Relaxed structures from a DFT study of an adlayer of C6H6 on Si-terminated Mo5Si3(110)

They can include metastable forms and reference structures, such as a clean host or a free molecule. Learned potentials proposed many of the starting structures, and made any amorphous part.

A slab (C12H12Mo50Si40), relaxed in rev-vdW-DF2 with the first 35 atoms held:
114
Lattice="14.0363 0 0 -6.6495 11.9353 0 0 0 27.5" pbc="T T F"
Si 1.071 0.597 6
Si 3.213 1.79 6
Si 5.356 2.984 6
Si 7.498 4.177 6
Si 9.64 5.371 6
Si -2.254 6.564 6
Si -0.111 7.758 6
Si 2.031 8.951 6
Si 4.173 10.145 6
Si 6.316 11.339 6
Mo 5.286 0.589 7.01
Mo 10.893 0.604 7.01
Mo 1.141 2.991 7.01
Mo 9.571 2.977 7.01
Mo -0.181 5.364 7.01
Mo 5.425 5.378 7.01
Mo -4.326 7.765 7.01
Mo 4.104 7.751 7.01
Mo -5.648 10.138 7.01
Mo -0.042 10.152 7.01
Si 8.089 0.597 7.129
Si -1.662 2.984 7.129
Si 2.622 5.371 7.129
Si 6.907 7.758 7.129
Si -2.845 10.145 7.129
Mo 2.634 0.311 8.058
Mo -0.491 0.882 8.058
Mo 6.918 2.699 8.058
Mo 3.793 3.269 8.058
Mo -2.833 5.086 8.058
Mo 8.078 5.656 8.058
Mo 1.451 7.473 8.058
Mo -1.674 8.043 8.058
Mo 5.736 9.86 8.058
Mo 2.611 10.43 8.058
Mo 7.037 0.01 9.429
Mo 9.142 1.181 9.426
Si 4.839 1.392 9.379
Si 1.587 2.186 9.379
Mo 11.321 2.398 9.425
Mo -0.608 3.569 9.426
Si 9.121 3.78 9.375
Si 5.875 4.575 9.379
Mo 1.57 4.785 9.43
Mo 3.675 5.955 9.429
Si -0.626 6.168 9.379
Si 10.156 6.961 9.378
Mo 5.853 7.171 9.426
Mo 7.96 8.343 9.424
Si 3.653 8.553 9.379
Si 0.407 9.348 9.38
Mo -3.896 9.559 9.426
Mo -1.79 10.729 9.429
Si -6.093 10.944 9.375
Si 4.691 11.737 9.378
Mo 2.647 0.287 10.727
Mo -0.504 0.905 10.732
Mo 6.931 2.674 10.727
Mo 3.781 3.293 10.726
Mo -2.818 5.058 10.719
Mo 8.065 5.679 10.732
Mo 1.464 7.448 10.731
Mo -1.685 8.066 10.729
Mo 5.751 9.831 10.716
Mo 2.6 10.452 10.731
Mo 5.288 0.591 11.734
Mo 10.89 0.606 11.732
Mo 1.142 2.988 11.734
Mo 9.57 2.982 11.72
Mo -0.18 5.364 11.733
Mo 5.425 5.374 11.734
Mo 4.106 7.751 11.733
Mo 9.707 7.765 11.731
Mo -5.649 10.142 11.721
Mo -0.04 10.147 11.736
Si 8.088 0.594 11.835
Si -1.658 2.984 11.834
Si 2.623 5.37 11.842
Si 6.904 7.754 11.832
Si -2.841 10.145 11.836
Si -2.258 6.557 12.748
Si 4.185 10.143 12.749
Si 6.313 11.329 12.745
Si 1.072 0.592 12.762
Si 3.214 1.79 12.756
Si 5.356 2.984 12.759
Si 7.502 4.172 12.759
Si 9.647 5.37 12.753
Si -0.114 7.754 12.764
Si 2.035 8.95 12.762
H 11.05 2.76 15.027
H -4.955 9.775 15.018
H 7.127 8.233 15.071
H 9.023 1.325 15.182
C 11.14 1.724 15.363
C 8.112 7.878 15.385
C -4.826 8.742 15.352
C 10.001 0.919 15.451
H -0.755 1.835 15.628
C 12.392 1.205 15.702
C -3.565 8.289 15.749
H -2.708 8.966 15.719
H 7.42 5.88 15.829
C 8.277 6.557 15.808
H 2.574 10.901 15.95
C 3.464 11.529 15.881
C 5.856 11.813 16.123
C 9.54 6.102 16.198
C -3.401 6.969 16.172
C 4.717 11.008 16.215
H 6.835 11.405 16.385
H 9.669 5.068 16.527
H -2.415 6.613 16.479
H 4.806 9.971 16.546

A slab (C18H18Mo50Si40), relaxed in rev-vdW-DF2 with the first 35 atoms held:
126
Lattice="14.0363 0 0 -6.6495 11.9353 0 0 0 27.5" pbc="T T F"
Si 1.071 0.597 6
Si 3.213 1.79 6
Si 5.356 2.984 6
Si 7.498 4.177 6
Si 9.64 5.371 6
Si -2.254 6.564 6
Si -0.111 7.758 6
Si 2.031 8.951 6
Si 4.173 10.145 6
Si 6.316 11.339 6
Mo 5.286 0.589 7.01
Mo 10.893 0.604 7.01
Mo 1.141 2.991 7.01
Mo 9.571 2.977 7.01
Mo -0.181 5.364 7.01
Mo 5.425 5.378 7.01
Mo -4.326 7.765 7.01
Mo 4.104 7.751 7.01
Mo -5.648 10.138 7.01
Mo -0.042 10.152 7.01
Si 8.089 0.597 7.129
Si -1.662 2.984 7.129
Si 2.622 5.371 7.129
Si 6.907 7.758 7.129
Si -2.845 10.145 7.129
Mo 2.634 0.311 8.058
Mo -0.491 0.882 8.058
Mo 6.918 2.699 8.058
Mo 3.793 3.269 8.058
Mo -2.833 5.086 8.058
Mo 8.078 5.656 8.058
Mo 1.451 7.473 8.058
Mo -1.674 8.043 8.058
Mo 5.736 9.86 8.058
Mo 2.611 10.43 8.058
Mo 7.036 0.011 9.425
Mo 9.143 1.182 9.426
Si 4.84 1.394 9.378
Si 1.587 2.185 9.379
Mo 11.32 2.4 9.425
Mo -0.61 3.569 9.426
Si 9.121 3.78 9.377
Si 5.876 4.576 9.377
Mo 1.569 4.785 9.425
Mo 3.676 5.956 9.425
Si -0.628 6.168 9.378
Si 10.155 6.961 9.379
Mo 5.854 7.174 9.428
Mo 7.96 8.344 9.429
Si 3.654 8.553 9.378
Si 0.405 9.347 9.375
Mo -3.898 9.559 9.428
Mo -1.793 10.731 9.426
Si -6.093 10.944 9.38
Si 4.692 11.737 9.379
Mo 2.647 0.29 10.732
Mo -0.502 0.905 10.733
Mo 6.93 2.675 10.731
Mo 3.778 3.299 10.719
Mo 11.214 5.061 10.726
Mo 8.064 5.681 10.73
Mo 1.464 7.447 10.731
Mo -1.689 8.065 10.726
Mo 5.749 9.833 10.724
Mo 2.601 10.455 10.724
Mo 5.288 0.587 11.732
Mo 10.893 0.604 11.734
Mo 1.141 2.991 11.731
Mo 9.569 2.981 11.725
Mo -0.182 5.364 11.731
Mo 5.424 5.377 11.728
Mo 4.104 7.752 11.731
Mo 9.71 7.763 11.735
Mo -5.649 10.142 11.736
Mo -0.038 10.143 11.721
Si 8.092 0.598 11.831
Si -1.658 2.983 11.832
Si 2.618 5.372 11.835
Si 6.907 7.759 11.843
Si -2.849 10.143 11.834
Si 1.077 0.596 12.764
Si 3.218 1.803 12.751
Si 5.347 2.984 12.75
Si 7.495 4.176 12.762
Si 9.64 5.369 12.761
Si -2.253 6.562 12.76
Si -0.114 7.76 12.755
Si 2.035 8.955 12.756
Si 4.175 10.145 12.757
Si 6.312 11.334 12.755
H 3.175 4.322 14.944
H -0.94 10.541 14.89
H 11.603 3.312 15.005
H 7.522 0.29 15.116
H 9.517 2.004 15.332
C 3.154 5.354 15.306
H 5.305 5.568 15.277
C -1.165 11.532 15.292
C 6.505 0.541 15.429
C 11.657 2.285 15.374
H 0.998 5.433 15.407
H -0.223 2.281 15.5
C 4.35 6.053 15.494
C 10.484 1.549 15.561
C 1.932 5.976 15.567
H -3.269 11.115 15.552
C 12.896 1.707 15.655
C -2.471 11.853 15.67
C 4.324 7.375 15.942
C 10.549 0.238 16.039
C 6.221 1.805 15.951
C 1.906 7.299 16.016
C 12.962 0.39 16.119
H 7.019 2.543 16.064
H 5.26 7.923 16.075
C 3.893 1.184 16.184
H 0.951 7.788 16.219
C 3.102 7.997 16.205
H 2.981 11.601 16.191
C 4.915 2.127 16.329
C 5.139 11.594 16.316
H 7.281 11.869 16.331
H 2.873 1.438 16.479
H 3.078 9.031 16.553
H 4.692 3.114 16.738
H 5.193 10.567 16.684

A slab (C18H18Mo50Si40), relaxed in rev-vdW-DF2 with the first 35 atoms held:
126
Lattice="14.0363 0 0 -6.6495 11.9353 0 0 0 27.5" pbc="T T F"
Si 1.071 0.597 6
Si 3.213 1.79 6
Si 5.356 2.984 6
Si 7.498 4.177 6
Si 9.64 5.371 6
Si -2.254 6.564 6
Si -0.111 7.758 6
Si 2.031 8.951 6
Si 4.173 10.145 6
Si 6.316 11.339 6
Mo 5.286 0.589 7.01
Mo 10.893 0.604 7.01
Mo 1.141 2.991 7.01
Mo 9.571 2.977 7.01
Mo -0.181 5.364 7.01
Mo 5.425 5.378 7.01
Mo -4.326 7.765 7.01
Mo 4.104 7.751 7.01
Mo -5.648 10.138 7.01
Mo -0.042 10.152 7.01
Si 8.089 0.597 7.129
Si -1.662 2.984 7.129
Si 2.622 5.371 7.129
Si 6.907 7.758 7.129
Si -2.845 10.145 7.129
Mo 2.634 0.311 8.058
Mo -0.491 0.882 8.058
Mo 6.918 2.699 8.058
Mo 3.793 3.269 8.058
Mo -2.833 5.086 8.058
Mo 8.078 5.656 8.058
Mo 1.451 7.473 8.058
Mo -1.674 8.043 8.058
Mo 5.736 9.86 8.058
Mo 2.611 10.43 8.058
Mo 7.038 0.011 9.427
Mo 9.143 1.181 9.427
Si 4.842 1.395 9.378
Si 1.585 2.187 9.378
Mo 11.321 2.398 9.427
Mo -0.609 3.569 9.425
Si 9.122 3.779 9.379
Si 5.872 4.572 9.38
Mo 1.571 4.785 9.427
Mo 3.676 5.956 9.429
Si -0.627 6.169 9.376
Si -3.877 6.963 9.378
Mo 5.854 7.171 9.429
Mo 7.96 8.341 9.426
Si 3.657 8.555 9.38
Si 0.406 9.347 9.379
Mo -3.898 9.559 9.423
Mo -1.79 10.73 9.425
Si 7.937 10.941 9.376
Si 4.692 11.736 9.379
Mo 2.649 0.283 10.715
Mo -0.503 0.904 10.733
Mo 6.93 2.674 10.734
Mo 3.78 3.289 10.73
Mo 11.216 5.059 10.723
Mo 8.066 5.681 10.725
Mo 1.465 7.449 10.728
Mo -1.686 8.066 10.731
Mo 5.751 9.834 10.726
Mo 2.599 10.455 10.729
Mo 5.287 0.588 11.731
Mo 10.894 0.599 11.732
Mo 1.14 2.989 11.733
Mo 9.572 2.977 11.732
Mo -0.184 5.37 11.722
Mo 5.428 5.371 11.737
Mo 4.105 7.748 11.733
Mo -4.327 7.765 11.731
Mo -5.647 10.14 11.721
Mo -0.04 10.15 11.732
Si 8.088 0.598 11.839
Si 12.373 2.982 11.834
Si 2.624 5.369 11.837
Si 6.906 7.755 11.839
Si -2.838 10.145 11.831
Si 1.084 0.589 12.749
Si 3.212 1.776 12.75
Si 5.351 2.982 12.763
Si 7.504 4.181 12.756
Si 9.644 5.37 12.755
Si -2.258 6.559 12.754
Si -0.11 7.753 12.761
Si 2.032 8.951 12.759
Si 4.179 10.139 12.756
Si 6.319 11.332 12.761
H 0.28 4.77 14.921
H -3.631 10.427 14.975
H 8.21 9.266 15.131
H 2.294 11.293 15.111
H -1.293 2.859 15.166
H 6.626 0.239 15.307
C 0.641 3.813 15.307
C -3.679 9.399 15.343
C 8.779 0.397 15.407
C 9.123 8.746 15.431
C 7.478 0.891 15.52
C -0.245 2.743 15.456
H 2.68 4.495 15.524
H 10.886 0.844 15.561
H -1.544 9.24 15.636
C 9.869 1.232 15.661
C 1.986 3.661 15.651
C -2.509 8.734 15.714
C 0.214 1.519 15.949
C 7.268 2.222 15.887
C 9.059 7.432 15.899
H 6.251 2.612 15.969
C 9.659 2.562 16.032
H 8.094 6.925 15.965
H 13.56 0.681 16.066
C 2.446 2.437 16.142
C 8.358 3.057 16.144
H 10.512 3.216 16.227
C -2.573 7.415 16.175
C 1.561 1.366 16.293
C 10.229 6.768 16.273
H 3.497 2.316 16.412
H 8.19 4.098 16.429
H -1.658 6.894 16.465
H 10.182 5.741 16.641
H 1.92 0.409 16.679

A slab (C18H18Mo50Si40), relaxed in rev-vdW-DF2 with the first 35 atoms held:
126
Lattice="14.0363 0 0 -6.6495 11.9353 0 0 0 27.5" pbc="T T F"
Si 1.071 0.597 6
Si 3.213 1.79 6
Si 5.356 2.984 6
Si 7.498 4.177 6
Si 9.64 5.371 6
Si -2.254 6.564 6
Si -0.111 7.758 6
Si 2.031 8.951 6
Si 4.173 10.145 6
Si 6.316 11.339 6
Mo 5.286 0.589 7.01
Mo 10.893 0.604 7.01
Mo 1.141 2.991 7.01
Mo 9.571 2.977 7.01
Mo -0.181 5.364 7.01
Mo 5.425 5.378 7.01
Mo -4.326 7.765 7.01
Mo 4.104 7.751 7.01
Mo -5.648 10.138 7.01
Mo -0.042 10.152 7.01
Si 8.089 0.597 7.129
Si -1.662 2.984 7.129
Si 2.622 5.371 7.129
Si 6.907 7.758 7.129
Si -2.845 10.145 7.129
Mo 2.634 0.311 8.058
Mo -0.491 0.882 8.058
Mo 6.918 2.699 8.058
Mo 3.793 3.269 8.058
Mo -2.833 5.086 8.058
Mo 8.078 5.656 8.058
Mo 1.451 7.473 8.058
Mo -1.674 8.043 8.058
Mo 5.736 9.86 8.058
Mo 2.611 10.43 8.058
Mo 7.038 0.011 9.43
Mo 9.143 1.18 9.43
Si 4.842 1.394 9.378
Si 1.585 2.186 9.377
Mo 11.32 2.397 9.426
Mo -0.609 3.568 9.424
Si 9.12 3.778 9.379
Si 5.876 4.573 9.38
Mo 1.57 4.784 9.425
Mo 3.677 5.955 9.428
Si -0.628 6.169 9.375
Si -3.878 6.963 9.378
Mo 5.854 7.171 9.428
Mo 7.96 8.341 9.426
Si 3.656 8.554 9.379
Si 0.405 9.348 9.379
Mo -3.897 9.559 9.426
Mo -1.79 10.73 9.428
Si 7.939 10.941 9.375
Si 4.692 11.735 9.38
Mo 2.65 0.286 10.719
Mo -0.503 0.904 10.732
Mo 6.932 2.674 10.733
Mo 3.778 3.291 10.723
Mo -2.819 5.057 10.716
Mo 8.067 5.678 10.733
Mo 1.463 7.444 10.721
Mo -1.685 8.065 10.733
Mo 5.749 9.835 10.728
Mo 2.598 10.455 10.73
Mo 5.287 0.589 11.732
Mo 10.893 0.6 11.734
Mo 1.139 2.99 11.732
Mo 9.574 2.976 11.732
Mo -0.181 5.366 11.72
Mo 5.427 5.375 11.735
Mo 4.107 7.749 11.733
Mo 9.708 7.763 11.733
Mo -5.649 10.143 11.722
Mo -0.041 10.148 11.734
Si 8.089 0.595 11.848
Si 12.371 2.979 11.833
Si 2.624 5.369 11.837
Si 6.907 7.755 11.834
Si -2.843 10.144 11.837
Si 5.345 2.987 12.749
Si -2.255 6.551 12.746
Si 2.033 8.938 12.743
Si 1.082 0.594 12.751
Si 3.212 1.786 12.751
Si 7.501 4.176 12.764
Si 9.653 5.365 12.752
Si -0.107 7.75 12.767
Si 4.174 10.141 12.761
Si 6.318 11.334 12.761
H 8.555 9.405 14.916
H -0.862 4.04 14.972
H 1.439 4.945 15.241
C -0.063 3.396 15.348
C 9.097 8.537 15.3
H -3.03 9.548 15.313
H 7.34 7.28 15.37
H 12.694 1.663 15.54
C 1.229 3.905 15.502
C -3.563 8.62 15.532
C 8.663 0.286 15.621
H 9.752 0.354 15.56
C 7.889 1.448 15.64
H 8.372 2.426 15.592
C 8.414 7.346 15.561
C 5.878 0.106 15.74
C 6.497 1.358 15.708
C -0.334 2.063 15.67
H 5.895 2.269 15.728
H -0.479 9.9 15.747
H 2.002 10.062 15.669
C 0.002 10.881 15.725
C 1.395 10.971 15.674
H 4.787 0.037 15.769
C 2.251 3.083 15.985
C 9.108 6.237 16.05
C -2.87 7.511 16.024
C 0.691 1.239 16.143
H 3.26 3.483 16.109
H -1.795 7.573 16.206
C 1.981 1.751 16.306
H 8.574 5.306 16.254
C 10.484 6.319 16.283
H 0.481 0.196 16.393
H 2.777 1.108 16.689
H -3.01 5.452 16.665

A slab (C18H18Mo50Si40), relaxed in rev-vdW-DF2 with the first 35 atoms held:
126
Lattice="14.0363 0 0 -6.6495 11.9353 0 0 0 27.5" pbc="T T F"
Si 1.071 0.597 6
Si 3.213 1.79 6
Si 5.356 2.984 6
Si 7.498 4.177 6
Si 9.64 5.371 6
Si -2.254 6.564 6
Si -0.111 7.758 6
Si 2.031 8.951 6
Si 4.173 10.145 6
Si 6.316 11.339 6
Mo 5.286 0.589 7.01
Mo 10.893 0.604 7.01
Mo 1.141 2.991 7.01
Mo 9.571 2.977 7.01
Mo -0.181 5.364 7.01
Mo 5.425 5.378 7.01
Mo -4.326 7.765 7.01
Mo 4.104 7.751 7.01
Mo -5.648 10.138 7.01
Mo -0.042 10.152 7.01
Si 8.089 0.597 7.129
Si -1.662 2.984 7.129
Si 2.622 5.371 7.129
Si 6.907 7.758 7.129
Si -2.845 10.145 7.129
Mo 2.634 0.311 8.058
Mo -0.491 0.882 8.058
Mo 6.918 2.699 8.058
Mo 3.793 3.269 8.058
Mo -2.833 5.086 8.058
Mo 8.078 5.656 8.058
Mo 1.451 7.473 8.058
Mo -1.674 8.043 8.058
Mo 5.736 9.86 8.058
Mo 2.611 10.43 8.058
Mo 7.037 0.011 9.425
Mo 9.143 1.181 9.426
Si 4.841 1.394 9.379
Si 1.586 2.186 9.378
Mo 11.32 2.398 9.425
Mo -0.609 3.569 9.424
Si 9.12 3.779 9.379
Si 5.877 4.575 9.38
Mo 1.571 4.784 9.428
Mo 3.676 5.955 9.429
Si -0.625 6.169 9.377
Si -3.877 6.963 9.378
Mo 5.853 7.172 9.428
Mo 7.96 8.342 9.427
Si 3.654 8.553 9.379
Si 0.405 9.346 9.377
Mo -3.898 9.56 9.425
Mo -1.791 10.73 9.426
Si 7.939 10.941 9.375
Si 4.691 11.735 9.379
Mo 2.649 0.288 10.724
Mo -0.505 0.906 10.731
Mo 6.932 2.677 10.733
Mo 3.779 3.294 10.725
Mo -2.817 5.057 10.717
Mo 8.069 5.679 10.732
Mo 1.464 7.446 10.729
Mo -1.686 8.066 10.731
Mo 5.746 9.835 10.726
Mo 2.597 10.453 10.727
Mo 5.289 0.59 11.732
Mo 10.89 0.601 11.732
Mo 1.139 2.989 11.731
Mo 9.574 2.977 11.732
Mo -0.18 5.364 11.726
Mo 5.426 5.372 11.737
Mo 4.106 7.751 11.735
Mo 9.706 7.766 11.733
Mo -5.65 10.147 11.722
Mo -0.042 10.147 11.726
Si 8.092 0.6 11.831
Si 12.372 2.978 11.834
Si 2.625 5.371 11.842
Si 6.904 7.754 11.835
Si -2.844 10.145 11.833
Si -2.257 6.556 12.746
Si 1.076 0.598 12.76
Si 3.214 1.79 12.754
Si 5.351 2.98 12.76
Si 7.502 4.18 12.762
Si 9.655 5.366 12.752
Si -0.113 7.755 12.764
Si 2.031 8.949 12.757
Si 4.172 10.145 12.763
Si 6.317 11.334 12.755
H -2.086 3.912 14.946
H 8.186 9.047 14.945
H 1.445 11.474 14.976
H -3.485 9.78 15.149
H 0.06 5.143 15.227
C 7.283 0.171 15.344
C -1.199 3.388 15.314
C 8.939 8.354 15.326
H -0.81 10.5 15.346
H 8.499 1.954 15.421
C -3.768 8.768 15.449
H 11.829 1.484 15.479
C 0.006 4.079 15.473
C 7.511 1.524 15.599
C 12.768 2.026 15.614
H 7.537 6.731 15.583
C -0.635 11.558 15.557
C 8.575 7.054 15.689
C 1.141 3.41 15.934
C -2.804 7.885 15.94
C 4.977 0.426 16.033
H 2.083 3.951 16.047
H -1.765 8.208 16.041
C -0.131 1.355 16.073
C 6.468 2.33 16.064
C 1.071 2.049 16.236
C 9.541 6.169 16.172
H -2.662 11.93 16.203
H 13.854 0.29 16.307
C 5.203 1.78 16.286
H 6.643 3.391 16.257
C -3.167 6.585 16.302
H 9.259 5.152 16.454
H 1.957 1.521 16.595
H 4.393 2.413 16.654
H -2.413 5.894 16.685

A slab (C24H24Mo50Si40), relaxed in rev-vdW-DF2 with the first 35 atoms held:
138
Lattice="14.0363 0 0 -6.6495 11.9353 0 0 0 27.5" pbc="T T F"
Si 1.071 0.597 6
Si 3.213 1.79 6
Si 5.356 2.984 6
Si 7.498 4.177 6
Si 9.64 5.371 6
Si -2.254 6.564 6
Si -0.111 7.758 6
Si 2.031 8.951 6
Si 4.173 10.145 6
Si 6.316 11.339 6
Mo 5.286 0.589 7.01
Mo 10.893 0.604 7.01
Mo 1.141 2.991 7.01
Mo 9.571 2.977 7.01
Mo -0.181 5.364 7.01
Mo 5.425 5.378 7.01
Mo -4.326 7.765 7.01
Mo 4.104 7.751 7.01
Mo -5.648 10.138 7.01
Mo -0.042 10.152 7.01
Si 8.089 0.597 7.129
Si -1.662 2.984 7.129
Si 2.622 5.371 7.129
Si 6.907 7.758 7.129
Si -2.845 10.145 7.129
Mo 2.634 0.311 8.058
Mo -0.491 0.882 8.058
Mo 6.918 2.699 8.058
Mo 3.793 3.269 8.058
Mo -2.833 5.086 8.058
Mo 8.078 5.656 8.058
Mo 1.451 7.473 8.058
Mo -1.674 8.043 8.058
Mo 5.736 9.86 8.058
Mo 2.611 10.43 8.058
Mo 7.037 0.01 9.425
Mo 9.143 1.181 9.426
Si 4.841 1.393 9.378
Si 1.587 2.185 9.378
Mo 11.321 2.399 9.425
Mo -0.609 3.569 9.425
Si 9.119 3.779 9.378
Si 5.878 4.575 9.378
Mo 1.57 4.785 9.426
Mo 3.676 5.955 9.426
Si -0.625 6.169 9.378
Si 10.155 6.961 9.379
Mo 5.854 7.173 9.427
Mo 7.96 8.343 9.427
Si 3.655 8.553 9.38
Si 0.406 9.345 9.376
Mo -3.897 9.559 9.427
Mo -1.792 10.73 9.427
Si -6.094 10.944 9.377
Si 4.693 11.737 9.38
Mo 2.649 0.291 10.729
Mo -0.502 0.906 10.734
Mo 6.931 2.675 10.732
Mo 3.78 3.298 10.72
Mo -2.818 5.057 10.717
Mo 8.067 5.677 10.735
Mo 1.464 7.447 10.733
Mo -1.688 8.062 10.729
Mo 5.748 9.834 10.725
Mo 2.601 10.454 10.726
Mo 5.289 0.587 11.733
Mo 10.894 0.602 11.736
Mo 1.142 2.991 11.731
Mo 9.572 2.978 11.727
Mo -0.181 5.362 11.731
Mo 5.426 5.375 11.73
Mo 4.104 7.751 11.734
Mo 9.709 7.762 11.736
Mo -5.65 10.144 11.726
Mo -0.038 10.142 11.722
Si 8.093 0.598 11.831
Si -1.658 2.982 11.834
Si 2.62 5.372 11.836
Si 6.906 7.756 11.835
Si -2.846 10.143 11.833
Si 1.08 0.594 12.761
Si 3.217 1.801 12.752
Si 5.349 2.983 12.753
Si 7.499 4.173 12.766
Si 9.653 5.362 12.752
Si -2.255 6.551 12.754
Si -0.118 7.759 12.761
Si 2.034 8.954 12.758
Si 4.175 10.143 12.762
Si 6.315 11.334 12.758
H -1.916 3.579 14.991
H 3.366 4.367 14.98
H -5.111 9.438 15.046
H -1.197 10.531 14.993
H 0.894 11.859 15.008
H 7.209 7.644 15.138
H 9.884 2.53 15.257
H 1.071 5.267 15.318
C 6.617 0.37 15.379
C 12.039 2.561 15.382
C 3.227 5.386 15.352
C 9.196 8.446 15.415
C -1.213 11.557 15.369
C 10.781 1.971 15.537
H 5.345 5.794 15.451
C 1.94 5.89 15.544
C 8.229 7.438 15.473
H 0.138 2.302 15.58
C 4.34 6.188 15.62
C -0.846 1.844 15.711
C 4.245 0.189 15.826
C 6.605 1.686 15.844
H 7.527 2.272 15.85
C -3.53 8.179 15.819
H -2.773 8.965 15.773
H -3.328 11.54 15.816
C 8.575 6.166 15.934
C 10.674 0.67 16.031
H 7.82 5.377 15.979
C 1.765 7.199 16
C 4.165 7.494 16.083
H 0.758 7.598 16.142
H 9.691 0.211 16.155
C 13.084 0.536 16.193
C 4.232 1.508 16.285
C 5.411 2.257 16.293
C 9.888 5.897 16.331
C -3.183 6.905 16.273
C 2.878 8 16.272
H 5.035 8.122 16.29
C 5.176 11.887 16.358
H 7.335 11.907 16.444
H 3.3 1.955 16.638
H -2.157 6.696 16.584
H 2.738 9.024 16.626
H 5.398 3.288 16.654
H 10.16 4.901 16.687
H 5.095 10.866 16.737

A slab (C24H24Mo50Si40), relaxed in rev-vdW-DF2 with the first 35 atoms held:
138
Lattice="14.0363 0 0 -6.6495 11.9353 0 0 0 27.5" pbc="T T F"
Si 1.071 0.597 6
Si 3.213 1.79 6
Si 5.356 2.984 6
Si 7.498 4.177 6
Si 9.64 5.371 6
Si -2.254 6.564 6
Si -0.111 7.758 6
Si 2.031 8.951 6
Si 4.173 10.145 6
Si 6.316 11.339 6
Mo 5.286 0.589 7.01
Mo 10.893 0.604 7.01
Mo 1.141 2.991 7.01
Mo 9.571 2.977 7.01
Mo -0.181 5.364 7.01
Mo 5.425 5.378 7.01
Mo -4.326 7.765 7.01
Mo 4.104 7.751 7.01
Mo -5.648 10.138 7.01
Mo -0.042 10.152 7.01
Si 8.089 0.597 7.129
Si -1.662 2.984 7.129
Si 2.622 5.371 7.129
Si 6.907 7.758 7.129
Si -2.845 10.145 7.129
Mo 2.634 0.311 8.058
Mo -0.491 0.882 8.058
Mo 6.918 2.699 8.058
Mo 3.793 3.269 8.058
Mo -2.833 5.086 8.058
Mo 8.078 5.656 8.058
Mo 1.451 7.473 8.058
Mo -1.674 8.043 8.058
Mo 5.736 9.86 8.058
Mo 2.611 10.43 8.058
Mo 7.026 0.01 9.419
Mo 9.141 1.19 9.398
Si 4.832 1.41 9.394
Si 1.618 2.188 9.404
Mo 11.313 2.407 9.398
Mo -0.601 3.573 9.42
Si 9.115 3.794 9.373
Si 5.864 4.561 9.383
Mo 1.573 4.785 9.419
Mo 3.681 5.954 9.407
Si -0.641 6.179 9.395
Si -3.861 6.962 9.382
Mo 5.852 7.178 9.412
Mo 7.958 8.346 9.412
Si 3.633 8.545 9.375
Si 0.392 9.326 9.403
Mo -3.9 9.555 9.406
Mo -1.793 10.726 9.42
Si -6.076 10.955 9.376
Si 4.689 11.742 9.372
Mo -0.493 0.907 10.722
Mo 8.061 5.692 10.745
Mo 5.747 9.842 10.722
Mo 2.591 10.443 10.723
Mo 2.658 0.279 10.784
Mo 6.936 2.69 10.76
Mo 3.784 3.297 10.838
Mo 11.202 5.067 10.759
Mo 1.466 7.434 10.782
Mo -1.689 8.071 10.834
Mo 10.89 0.607 11.717
Mo 9.567 2.981 11.703
Mo 5.439 5.464 11.709
Mo 4.128 7.763 11.717
Mo 9.633 7.8 11.707
Mo 8.365 10.123 11.723
Mo 5.358 0.544 11.787
Si 8.163 0.631 11.75
Si 12.306 2.94 11.754
Mo 1.053 2.989 11.779
Mo -0.179 5.282 11.792
Si 2.668 5.401 11.767
Si 6.901 7.773 11.829
Si -2.898 10.121 11.767
Mo 0.005 10.223 11.782
Si 4.184 10.169 12.747
Si 6.29 11.342 12.75
Si 1.013 0.581 12.771
Si 3.13 1.784 12.778
Si 5.37 3.113 12.824
Si 7.494 4.229 12.774
Si 9.605 5.398 12.774
Si -2.37 6.627 12.821
Si -0.06 7.826 12.777
Si 2.078 8.989 12.771
C 6.05 1.047 14.023
H 7.125 1.25 14.04
H -1.719 4.169 14.04
C -0.979 4.973 14.028
C -1.022 11.626 14.05
H 0.618 3.528 14.102
C 0.395 4.614 14.063
H -0.217 10.862 14.082
C 5.186 2.176 14.514
C -1.484 6.303 14.518
C 3.716 1.73 14.639
C -0.329 7.316 14.642
C 1.33 5.492 14.763
H 6.229 8.621 14.815
C -2.259 11.293 14.752
H 2.319 5.101 15.018
H -2.449 10.248 15.01
C 3.523 0.334 15.117
C 0.958 6.744 15.124
H 3.124 2.463 15.209
H -0.637 8.209 15.206
H 9.11 1.853 15.255
H 4.163 7.342 15.331
C 6.301 7.649 15.311
H 5.587 2.671 15.414
H -2.115 6.224 15.422
H 8.459 7.67 15.369
H 11.45 2.634 15.491
C 9.888 1.146 15.556
C 5.138 6.933 15.608
C 7.552 7.117 15.626
H 2.623 0.092 15.686
C 11.207 1.587 15.687
H 1.633 7.383 15.698
H 1.891 11.396 15.697
C 2.922 11.744 15.804
C 12.21 0.692 16.063
H 13.242 1.04 16.156
C 5.228 5.69 16.238
C 7.641 5.867 16.244
C 3.926 10.848 16.179
C 5.245 11.289 16.31
H 3.683 9.8 16.371
H 4.32 5.133 16.482
H 8.619 5.444 16.483
C 6.479 5.159 16.559
H 6.029 10.585 16.599
H 6.551 4.19 17.057
